Relaxed structures from a DFT study of Cl on C's site next to a vacancy of C in SiC (P63mc)

They can include metastable forms and reference structures, such as a clean host or a free molecule. Learned potentials proposed many of the starting structures, and made any amorphous part.

A periodic cell (C198ClSi200, charge +3), relaxed in HSE06:
399
Lattice="15.3638 0 0 -7.6819 13.3055 0 0 0 20.1123" pbc="T T T"
Si 6.15 0.002 0
Si 9.223 0.004 0.004
Si 12.297 0.007 0.001
Si 7.689 2.663 0.003
Si 10.763 2.664 0.001
Si 6.15 5.325 -0.002
Si 4.614 7.987 -0.002
Si 7.684 7.985 -0.002
Si -3.07 10.647 -0.002
Si 0.004 10.649 0
Si 3.078 10.651 0.003
C 6.153 0.003 1.888
C 9.228 0.006 1.893
C 12.303 0.014 1.896
C -1.517 2.673 1.859
C 1.56 2.667 1.852
C 4.624 2.665 1.879
C 7.695 2.664 1.891
C 10.773 2.666 1.896
C 0.016 5.34 1.852
C 3.081 5.328 1.877
C 6.151 5.325 1.886
C 9.222 5.326 1.886
C 12.281 5.337 1.851
C -4.608 7.988 1.884
C -1.535 7.991 1.878
C 1.547 7.995 1.879
C 4.614 7.987 1.886
C 7.685 7.986 1.886
C -6.142 10.644 1.884
C -3.069 10.647 1.885
C 6.15 10.646 1.886
C 0.006 10.65 1.888
C 3.081 10.655 1.891
C -4.603 13.304 1.878
C 7.689 13.29 1.851
Si 0.031 1.759 2.429
Si -1.535 4.47 2.429
Si 3.092 1.773 2.486
Si 6.157 1.777 2.51
Si 9.233 1.779 2.517
Si 12.321 1.792 2.511
Si 1.543 4.44 2.478
Si 4.615 4.438 2.505
Si 7.687 4.439 2.511
Si 10.76 4.443 2.501
Si -3.071 7.103 2.5
Si 0.008 7.114 2.486
Si 3.078 7.101 2.505
Si 6.149 7.099 2.51
Si 9.22 7.1 2.509
Si -4.606 9.76 2.509
Si -1.532 9.764 2.508
Si 1.544 9.767 2.51
Si 4.614 9.761 2.511
Si 7.686 9.758 2.509
Si -6.14 12.418 2.5
Si -3.066 12.42 2.508
Si 0.008 12.424 2.513
Si 3.084 12.43 2.517
Si 6.154 12.42 2.501
C 0.066 1.736 4.286
C -1.537 4.513 4.286
C 3.106 1.766 4.381
C 6.162 1.777 4.407
C 9.25 1.783 4.417
C 12.369 1.82 4.45
C 1.532 4.433 4.379
C 4.608 4.436 4.403
C 7.685 4.438 4.407
C 10.761 4.442 4.403
C -3.073 7.101 4.404
C 0.009 7.13 4.381
C 3.072 7.096 4.403
C 6.146 7.097 4.405
C 9.219 7.098 4.406
C -4.608 9.759 4.406
C -1.533 9.764 4.404
C 1.546 9.771 4.407
C 4.612 9.76 4.407
C 7.683 9.758 4.406
C -6.142 12.417 4.404
C -3.066 12.419 4.404
C 0.011 12.425 4.41
C 3.096 12.442 4.417
C 6.154 12.421 4.403
Si -1.379 2.752 4.849
Si 1.568 2.636 4.941
Si -0.006 5.363 4.941
Si 0.004 0.005 4.989
Si 6.152 0.002 5.021
Si 9.229 0.007 5.027
Si 12.322 0.024 5.023
Si 4.622 2.661 5.013
Si 7.697 2.665 5.021
Si 10.79 2.677 5.023
Si -3.068 5.324 4.989
Si 3.069 5.321 5.008
Si 6.145 5.324 5.019
Si 9.218 5.326 5.019
Si -4.611 7.985 5.017
Si -1.536 7.993 5.011
Si 1.543 7.996 5.013
Si 4.61 7.983 5.019
Si 7.681 7.983 5.021
Si -6.145 10.643 5.017
Si -3.071 10.646 5.019
Si 6.148 10.643 5.019
Si 0.005 10.65 5.021
Si 3.083 10.657 5.021
Si -4.601 13.301 5.011
Si -0.292 3.38 6.814
C 6.141 -0.001 6.913
C 12.292 0.028 6.926
C 15.335 0.04 6.911
C 1.46 2.629 6.859
C 10.778 2.649 6.926
C 4.578 2.656 6.909
C 7.68 2.657 6.913
C -0.067 5.273 6.859
C 3.046 5.307 6.911
C 6.134 5.319 6.912
C 9.215 5.316 6.914
C 12.311 5.278 6.911
C -1.544 7.978 6.908
C 1.516 7.96 6.909
C 4.599 7.976 6.912
C 7.675 7.98 6.912
C 10.755 7.973 6.911
C -3.077 10.643 6.91
C -0.004 10.642 6.913
C 3.067 10.646 6.913
C 6.138 10.645 6.914
C 9.209 10.651 6.911
C -4.618 13.303 6.908
C 1.533 13.304 6.919
Si 1.531 0.88 7.516
Si 4.603 0.881 7.533
Si 7.675 0.883 7.543
Si 3.018 3.537 7.512
Si 6.131 3.548 7.534
Si 9.207 3.552 7.547
Si -1.545 6.209 7.516
Si 1.498 6.168 7.512
Si 4.595 6.202 7.536
Si 7.671 6.207 7.539
Si 10.741 6.199 7.542
Si -3.079 8.871 7.534
Si -0.009 8.869 7.533
Si 3.065 8.859 7.534
Si 6.138 8.863 7.539
Si 9.208 8.865 7.54
Si -4.612 11.526 7.534
Si -1.541 11.529 7.539
Si 1.528 11.528 7.543
Si 4.606 11.521 7.547
Si 7.665 11.526 7.542
Si 13.802 0.85 7.626
Si 10.736 0.877 7.555
Si 12.245 3.546 7.626
C 1.538 0.862 9.432
C 4.606 0.881 9.432
C 7.676 0.885 9.436
C 10.744 0.882 9.449
Cl -0.016 3.54 9.404
C 3.076 3.543 9.426
C 6.145 3.549 9.429
C 9.202 3.549 9.438
C -1.558 6.224 9.432
C 1.533 6.216 9.426
C 4.597 6.203 9.431
C 7.675 6.207 9.433
C 10.751 6.204 9.434
C -3.088 8.874 9.429
C -0.008 8.872 9.432
C 3.073 8.87 9.429
C 6.14 8.866 9.433
C 9.21 8.866 9.432
C -4.614 11.518 9.429
C -1.542 11.529 9.433
C 1.531 11.528 9.436
C 4.601 11.518 9.438
C 7.675 11.532 9.434
C 13.808 0.853 9.489
C 12.251 3.549 9.489
Si 4.646 2.648 10.058
Si 10.684 2.642 10.092
Si 7.67 2.654 10.062
Si 3.077 5.326 10.069
Si 6.141 5.323 10.058
Si 9.205 5.324 10.065
Si 12.268 5.346 10.095
Si -1.559 8.03 10.063
Si 1.543 8.023 10.058
Si 4.607 7.98 10.058
Si 7.675 7.98 10.059
Si 10.743 7.986 10.059
Si -3.075 10.644 10.059
Si -0.007 10.65 10.06
Si 3.06 10.638 10.062
Si 6.14 10.633 10.065
Si 9.215 10.634 10.059
Si -4.581 13.263 10.063
Si -1.536 13.298 10.06
Si 1.517 13.295 10.068
Si 4.557 13.255 10.092
Si 7.69 13.275 10.095
Si 1.817 2.487 10.188
Si 13.54 2.496 10.221
Si -0.011 5.653 10.188
C 4.607 2.658 11.942
C 7.676 2.66 11.944
C 3.07 5.321 11.942
C 6.141 5.321 11.94
C 9.213 5.321 11.944
C -1.543 7.987 11.945
C 1.532 7.984 11.942
C 4.605 7.981 11.94
C 7.677 7.981 11.941
C 10.749 7.982 11.941
C -3.078 10.642 11.941
C -0.005 10.643 11.944
C 3.068 10.641 11.944
C 6.141 10.641 11.944
C 9.214 10.641 11.941
C -4.61 13.299 11.945
C -1.54 13.303 11.944
C 1.529 13.302 11.95
C 1.54 2.651 11.975
C 10.741 2.655 11.963
C 13.812 2.653 11.997
C -0.008 5.332 11.975
C 12.282 5.326 11.959
C 4.597 13.298 11.963
C 7.68 13.297 11.959
Si 0 1.746 12.605
Si 12.247 1.749 12.631
Si 3.105 1.751 12.615
Si 6.148 1.768 12.581
Si 9.199 1.766 12.592
Si 1.553 4.446 12.593
Si 4.615 4.434 12.579
Si 7.675 4.434 12.579
Si 10.737 4.436 12.591
Si -1.562 4.45 12.605
Si -3.083 7.109 12.588
Si -0.005 7.137 12.615
Si 3.074 7.102 12.58
Si 6.143 7.095 12.576
Si 9.211 7.097 12.578
Si -4.613 9.756 12.577
Si -1.542 9.766 12.582
Si 1.532 9.764 12.581
Si 4.604 9.753 12.579
Si 7.678 9.752 12.578
Si -6.141 12.404 12.588
Si -3.068 12.411 12.582
Si -0.007 12.415 12.582
Si 3.055 12.407 12.592
Si 6.137 12.403 12.591
C -0.001 1.773 14.472
C 3.076 1.77 14.48
C 6.145 1.773 14.466
C 9.213 1.772 14.473
C 12.283 1.77 14.491
C -1.538 4.436 14.472
C 1.534 4.435 14.464
C 4.608 4.434 14.463
C 7.679 4.434 14.464
C 10.751 4.434 14.471
C -3.075 7.099 14.468
C -0.002 7.102 14.48
C 3.07 7.097 14.463
C 6.143 7.096 14.463
C 9.216 7.096 14.464
C -4.61 9.757 14.462
C -1.538 9.759 14.466
C 1.534 9.758 14.466
C 4.606 9.757 14.464
C 7.68 9.757 14.464
C -6.145 12.417 14.468
C -3.073 12.417 14.466
C -0.002 12.418 14.468
C 3.068 12.416 14.473
C 6.142 12.417 14.471
Si 6.146 -0.001 15.094
Si 1.539 2.66 15.097
Si 4.617 2.663 15.097
Si 7.679 2.662 15.095
Si 10.743 2.663 15.104
Si 13.825 2.66 15.101
Si 0 5.326 15.097
Si 3.077 5.325 15.09
Si 6.146 5.324 15.09
Si 9.212 5.324 15.092
Si 12.283 5.327 15.096
Si -1.543 7.991 15.098
Si 1.541 7.99 15.097
Si 4.61 7.984 15.09
Si 7.68 7.983 15.089
Si 10.749 7.986 15.09
Si -3.075 10.644 15.092
Si -0.001 10.646 15.094
Si 3.072 10.642 15.095
Si 6.143 10.639 15.092
Si 9.218 10.64 15.09
Si -4.606 13.297 15.098
Si 1.531 13.303 15.099
Si 4.604 13.295 15.104
Si 7.682 13.298 15.096
C 0.001 -0.001 16.971
C 3.076 -0.001 16.973
C 6.148 0.001 16.974
C 9.219 0.001 16.978
C 12.29 -0.001 16.978
C -1.535 2.663 16.972
C 1.54 2.663 16.969
C 4.614 2.662 16.972
C 7.684 2.662 16.975
C 10.753 2.662 16.978
C -3.073 5.325 16.971
C 0.003 5.326 16.969
C 3.076 5.325 16.966
C 6.147 5.323 16.97
C 9.217 5.323 16.971
C -4.61 7.986 16.969
C -1.536 7.988 16.973
C 1.539 7.988 16.973
C 4.61 7.985 16.97
C 7.682 7.984 16.971
C -6.144 10.644 16.969
C -3.072 10.646 16.972
C 0.001 10.647 16.974
C 3.074 10.646 16.975
C 6.144 10.644 16.971
Si 1.54 0.886 17.597
Si 4.613 0.887 17.603
Si 7.683 0.889 17.606
Si 10.755 0.888 17.608
Si 13.828 0.886 17.599
Si 0.004 3.551 17.595
Si 3.08 3.552 17.596
Si 6.15 3.551 17.604
Si 9.218 3.551 17.607
Si 12.29 3.551 17.599
Si -1.536 6.215 17.597
Si 1.543 6.215 17.596
Si 4.613 6.212 17.6
Si 7.682 6.211 17.602
Si 10.75 6.214 17.597
Si -3.074 8.873 17.602
Si 0.002 8.875 17.603
Si 3.077 8.874 17.604
Si 6.147 8.87 17.602
Si 9.218 8.871 17.601
Si -4.608 11.53 17.602
Si -1.535 11.533 17.603
Si 1.538 11.533 17.606
Si 4.611 11.531 17.607
Si 7.683 11.526 17.597
C 1.542 0.888 19.481
C 4.614 0.889 19.491
C 7.687 0.89 19.496
C 10.76 0.891 19.497
C 13.832 0.889 19.484
C 0.008 3.554 19.478
C 3.085 3.554 19.48
C 6.154 3.551 19.492
C 9.225 3.55 19.497
C 12.294 3.553 19.484
C -1.534 6.215 19.481
C 1.547 6.218 19.48
C 4.615 6.214 19.488
C 7.684 6.212 19.491
C 10.751 6.216 19.481
C -3.072 8.874 19.49
C 0.004 8.875 19.491
C 3.079 8.877 19.492
C 6.148 8.872 19.491
C 9.22 8.872 19.49
C -4.607 11.531 19.49
C -1.533 11.534 19.493
C 1.541 11.536 19.496
C 4.614 11.537 19.497
C 7.685 11.526 19.481
Si 3.078 -0.001 20.104
Si -1.53 2.665 20.088
Si 1.55 2.666 20.086
Si 4.619 2.665 20.105
Si -3.078 5.332 20.088
Si 0.011 5.333 20.086
Si 3.081 5.328 20.102
Si 9.22 5.326 20.11
Si -4.609 7.987 20.108
Si -1.535 7.989 20.104
Si 1.544 7.991 20.105
Si -6.143 10.644 20.108
Si 6.15 10.645 20.11
Si -7.676 13.297 20.088

A periodic cell (C198ClSi200, charge +2, net moment 1 μB), relaxed in HSE06:
399
Lattice="15.3638 0 0 -7.6819 13.3055 0 0 0 20.1123" pbc="T T T"
Si 4.577 2.642 0.014
Si 7.655 2.651 0.008
Si 6.133 5.314 0.001
Si 9.203 5.318 -0.001
Si -3.055 10.618 0.001
Si -0.003 10.635 0.002
Si -1.577 13.281 0.022
Cl 15.337 0.013 1.827
C 9.178 0 1.885
C 12.238 0.01 1.875
C 4.562 2.618 1.902
C 7.649 2.648 1.895
C 1.517 2.701 1.875
C 10.733 2.66 1.886
C 13.786 2.689 1.874
C -0.003 5.321 1.884
C 3.08 5.327 1.883
C 6.14 5.32 1.888
C 9.203 5.32 1.886
C 12.271 5.326 1.878
C -1.516 7.946 1.884
C 1.546 7.977 1.886
C 4.617 7.977 1.878
C 7.702 8.025 1.884
C 10.76 7.965 1.878
C -2.996 10.547 1.88
C 0.016 10.632 1.89
C 3.08 10.643 1.884
C 6.151 10.641 1.868
C -6.041 10.719 1.854
C -1.597 13.275 1.91
Si -5.307 12.51 2.414
Si 6.114 1.746 2.538
Si 9.191 1.774 2.522
Si 12.255 1.788 2.533
Si 4.602 4.427 2.528
Si 7.671 4.428 2.52
Si 10.737 4.44 2.517
Si -1.565 4.485 2.518
Si 1.548 4.486 2.522
Si -3.069 7.094 2.516
Si 0.012 7.09 2.519
Si 3.082 7.099 2.518
Si 6.161 7.11 2.517
Si 9.222 7.099 2.513
Si -4.561 9.731 2.501
Si -1.49 9.704 2.52
Si 1.545 9.749 2.52
Si 4.6 9.727 2.516
Si 7.751 9.825 2.515
Si -0.027 12.402 2.53
Si 3.009 12.412 2.52
Si 3.002 1.782 2.59
Si -0.028 2.107 2.618
Si -3.037 12.262 2.636
Si 5.858 12.273 2.613
C -6.035 12.476 4.312
C 0.003 1.812 4.415
C 6.15 1.768 4.426
C 9.22 1.775 4.411
C 12.292 1.781 4.413
C -1.536 4.444 4.406
C 1.546 4.444 4.41
C 4.621 4.444 4.413
C 7.687 4.438 4.409
C 10.756 4.439 4.407
C -3.063 7.097 4.406
C 0.014 7.093 4.409
C 3.087 7.1 4.407
C 6.163 7.112 4.404
C 9.23 7.104 4.403
C -1.509 9.742 4.413
C -4.575 9.76 4.394
C 1.554 9.756 4.409
C 4.628 9.763 4.403
C 7.716 9.793 4.396
C 0.021 12.414 4.418
C 3.083 12.422 4.407
C 6.153 12.427 4.407
C 3.088 1.798 4.459
C -2.997 12.396 4.505
Si 0.069 0.005 4.969
Si 9.226 0.003 5.04
Si 7.685 2.666 5.038
Si 10.746 2.671 5.037
Si -3.076 5.331 5.035
Si 0.006 5.33 5.039
Si 3.088 5.332 5.039
Si 6.159 5.335 5.032
Si 9.221 5.33 5.031
Si -4.596 7.989 5.028
Si -1.523 7.976 5.038
Si 1.549 7.983 5.035
Si 4.624 7.985 5.033
Si 7.703 8.002 5.022
Si 0.017 10.639 5.039
Si 3.083 10.644 5.035
Si 6.17 10.633 5.042
Si -6.093 10.684 4.985
Si 3.136 0.01 5.072
Si 12.284 0.016 5.052
Si 1.562 2.688 5.07
Si 4.633 2.679 5.053
Si 13.808 2.684 5.056
Si -3.036 10.623 5.066
Si -1.493 13.303 5.076
C 0.026 0.005 6.866
C 3.1 0.009 6.941
C 6.172 0.008 6.948
C 9.231 0.004 6.921
C 12.302 0.004 6.918
C -1.531 2.667 6.921
C 1.543 2.67 6.933
C 4.624 2.67 6.931
C 7.691 2.666 6.921
C 10.76 2.665 6.917
C -3.067 5.325 6.916
C 0.007 5.324 6.918
C 3.082 5.327 6.919
C 6.155 5.331 6.915
C 9.225 5.329 6.913
C -4.598 7.988 6.911
C -1.526 7.98 6.919
C 1.546 7.985 6.916
C 4.62 7.989 6.914
C 7.695 7.997 6.905
C -3.054 10.634 6.939
C 0.013 10.645 6.921
C 3.085 10.648 6.914
C -6.122 10.666 6.885
C 6.16 10.652 6.912
Si 1.554 0.889 7.546
Si 13.846 0.887 7.532
Si 9.223 3.556 7.549
Si -1.53 6.211 7.55
Si 1.545 6.213 7.549
Si 4.62 6.215 7.547
Si 7.692 6.22 7.542
Si 10.759 6.215 7.545
Si 0.009 8.87 7.55
Si 3.082 8.872 7.546
Si 6.158 8.874 7.543
Si 9.232 8.885 7.53
Si 1.547 11.534 7.55
Si 4.619 11.532 7.546
Si 7.705 11.539 7.526
Si 4.634 0.896 7.566
Si 7.7 0.896 7.564
Si 10.761 0.893 7.552
Si 0.006 3.557 7.556
Si 3.087 3.556 7.557
Si 6.159 3.558 7.554
Si 12.291 3.554 7.552
Si -3.061 8.865 7.556
Si -4.589 11.534 7.551
Si -1.52 11.532 7.56
C 1.542 0.889 9.433
C 4.62 0.892 9.449
C 7.693 0.893 9.448
C 10.762 0.89 9.438
C 13.839 0.887 9.423
C 12.295 3.55 9.437
C 0.004 3.551 9.439
C 3.079 3.551 9.442
C 6.154 3.554 9.442
C 9.223 3.553 9.438
C -1.532 6.209 9.437
C 1.542 6.211 9.437
C 4.615 6.213 9.436
C 7.687 6.215 9.432
C 10.758 6.212 9.434
C -3.066 8.868 9.442
C 0.006 8.871 9.438
C 3.079 8.872 9.434
C 6.152 8.874 9.431
C 9.225 8.878 9.424
C -4.6 11.533 9.438
C -1.527 11.533 9.445
C 1.543 11.534 9.438
C 4.616 11.533 9.432
C 7.691 11.537 9.419
Si 6.154 10.648 10.048
Si 0.007 0.001 10.051
Si 3.081 0.002 10.057
Si 6.156 0.003 10.065
Si 9.225 0.002 10.063
Si 12.298 0.002 10.052
Si -1.532 2.662 10.053
Si 1.541 2.663 10.057
Si 4.618 2.666 10.064
Si 7.688 2.666 10.065
Si 10.757 2.664 10.059
Si -3.071 5.325 10.057
Si 0.004 5.326 10.058
Si 3.079 5.326 10.059
Si 6.152 5.328 10.059
Si 9.222 5.327 10.057
Si -4.606 7.986 10.054
Si -1.531 7.983 10.06
Si 1.542 7.985 10.058
Si 4.615 7.986 10.055
Si 7.689 7.988 10.051
Si -6.138 10.648 10.051
Si -3.065 10.644 10.059
Si 0.007 10.645 10.061
Si 3.078 10.646 10.056
C 0 0 11.937
C 3.074 0.001 11.943
C 6.148 0.001 11.948
C 9.219 0 11.946
C 12.292 0.001 11.938
C -1.537 2.66 11.939
C 1.537 2.661 11.942
C 4.612 2.663 11.948
C 7.682 2.663 11.949
C 10.753 2.662 11.943
C -3.074 5.323 11.941
C 0.001 5.324 11.941
C 3.076 5.324 11.943
C 6.147 5.323 11.945
C 9.217 5.323 11.942
C -4.61 7.983 11.939
C -1.534 7.982 11.943
C 1.539 7.984 11.942
C 4.611 7.984 11.94
C 7.684 7.984 11.937
C -6.145 10.645 11.937
C -3.07 10.644 11.942
C 0.003 10.645 11.945
C 3.074 10.645 11.94
C 6.148 10.646 11.935
Si -0.001 1.774 12.562
Si 3.075 1.775 12.567
Si 6.146 1.774 12.575
Si 9.216 1.774 12.573
Si 12.288 1.775 12.564
Si -1.537 4.438 12.563
Si 1.537 4.438 12.564
Si 4.61 4.436 12.573
Si 7.681 4.436 12.573
Si 10.753 4.436 12.569
Si -3.073 7.097 12.567
Si 0.001 7.097 12.568
Si 3.074 7.097 12.569
Si 6.147 7.097 12.568
Si 9.218 7.096 12.567
Si -4.608 9.756 12.563
Si -1.534 9.756 12.568
Si 1.537 9.757 12.569
Si 4.609 9.757 12.562
Si 7.682 9.756 12.561
Si -6.146 12.418 12.562
Si -3.07 12.417 12.567
Si 0 12.418 12.574
Si 3.071 12.418 12.565
Si 6.145 12.418 12.561
C -0.006 1.773 14.459
C 3.068 1.773 14.46
C 6.139 1.771 14.469
C 9.211 1.772 14.466
C 12.283 1.774 14.457
C -1.541 4.438 14.455
C 1.533 4.439 14.455
C 4.605 4.431 14.468
C 7.677 4.432 14.466
C 10.749 4.434 14.462
C -3.076 7.095 14.459
C -0.002 7.096 14.46
C 3.07 7.095 14.462
C 6.142 7.093 14.462
C 9.214 7.094 14.46
C -4.61 9.754 14.454
C -1.537 9.754 14.459
C 1.532 9.755 14.462
C 4.602 9.754 14.455
C 7.677 9.753 14.454
C -6.153 12.417 14.459
C -3.076 12.414 14.459
C -0.008 12.417 14.468
C 3.062 12.415 14.458
C 6.137 12.417 14.458
Si 1.533 2.668 15.061
Si 4.604 2.656 15.086
Si 7.674 2.659 15.087
Si 10.745 2.661 15.078
Si 13.818 2.667 15.061
Si -0.004 5.324 15.074
Si 3.069 5.322 15.079
Si 6.141 5.319 15.084
Si 9.212 5.32 15.082
Si 12.285 5.323 15.076
Si -1.539 7.981 15.078
Si 1.533 7.982 15.08
Si 4.605 7.98 15.077
Si 7.678 7.978 15.076
Si 10.751 7.979 15.075
Si -3.073 10.638 15.072
Si -0.004 10.641 15.082
Si 3.066 10.641 15.075
Si 6.137 10.637 15.062
Si 9.217 10.636 15.06
Si -4.61 13.302 15.064
Si -1.546 13.303 15.087
Si 1.525 13.304 15.082
Si 4.593 13.303 15.062
Si 7.672 13.303 15.063
C 1.528 2.673 16.95
C 9.217 10.631 16.947
C 4.595 2.649 16.982
C 7.667 2.655 16.978
C 10.74 2.659 16.969
C 13.812 2.672 16.951
C -0.007 5.322 16.964
C 3.065 5.32 16.969
C 6.136 5.315 16.974
C 9.208 5.318 16.971
C 12.282 5.322 16.965
C -1.54 7.979 16.966
C 1.531 7.98 16.968
C 4.602 7.979 16.967
C 7.675 7.978 16.966
C 10.75 7.977 16.963
C -3.073 10.635 16.958
C -0.007 10.639 16.97
C 3.063 10.641 16.965
C 6.13 10.634 16.953
C -4.618 13.295 16.953
C -1.557 13.3 16.982
C 1.517 13.302 16.973
C 4.581 13.3 16.952
C 7.663 13.302 16.982
Si 1.549 0.907 17.527
Si 13.773 0.908 17.533
Si 7.676 11.488 17.537
Si 4.587 0.874 17.611
Si 7.659 0.882 17.606
Si 10.727 0.887 17.589
Si 6.131 3.541 17.606
Si 9.201 3.545 17.599
Si -0.012 3.554 17.577
Si 3.067 3.551 17.592
Si 12.27 3.554 17.587
Si -1.545 6.207 17.59
Si 1.53 6.209 17.593
Si 4.603 6.205 17.594
Si 7.672 6.204 17.598
Si 10.744 6.205 17.592
Si -3.077 8.861 17.591
Si -0.006 8.866 17.596
Si 3.066 8.866 17.593
Si 6.138 8.859 17.587
Si 9.215 8.856 17.587
Si -4.607 11.515 17.567
Si -1.542 11.523 17.598
Si 1.525 11.527 17.595
Si 4.594 11.526 17.579
C 1.512 0.911 19.431
C 13.769 0.905 19.445
C 4.546 0.856 19.538
C 7.642 0.876 19.503
C 10.726 0.885 19.488
C 3.055 3.544 19.491
C 6.116 3.533 19.503
C 9.195 3.541 19.495
C 12.27 3.547 19.485
C -0.019 3.551 19.478
C -1.546 6.201 19.485
C 1.529 6.206 19.489
C 4.601 6.206 19.488
C 7.668 6.206 19.494
C 10.741 6.202 19.485
C -3.074 8.854 19.484
C -0.003 8.863 19.491
C 3.069 8.867 19.488
C 6.141 8.87 19.485
C 9.213 8.863 19.48
C -4.602 11.495 19.454
C -1.54 11.52 19.492
C 1.528 11.527 19.491
C 4.599 11.53 19.479
C 7.68 11.502 19.451
Si 15.325 0 19.647
Si 1.514 2.683 20.087
Si 10.73 2.66 20.109
Si 13.807 2.684 20.086
Si -0.009 5.33 20.104
Si 3.067 5.324 20.106
Si 12.276 5.325 20.103
Si -1.537 7.972 20.11
Si 1.533 7.98 20.11
Si 4.604 7.978 20.103
Si 7.682 7.984 20.109
Si 10.752 7.973 20.105
Si -6.116 10.629 20.097
Si 3.06 10.637 20.105
Si 6.126 10.637 20.085
Si -4.704 13.243 20.094
Si 1.503 13.299 20.109
Si 4.565 13.295 20.087
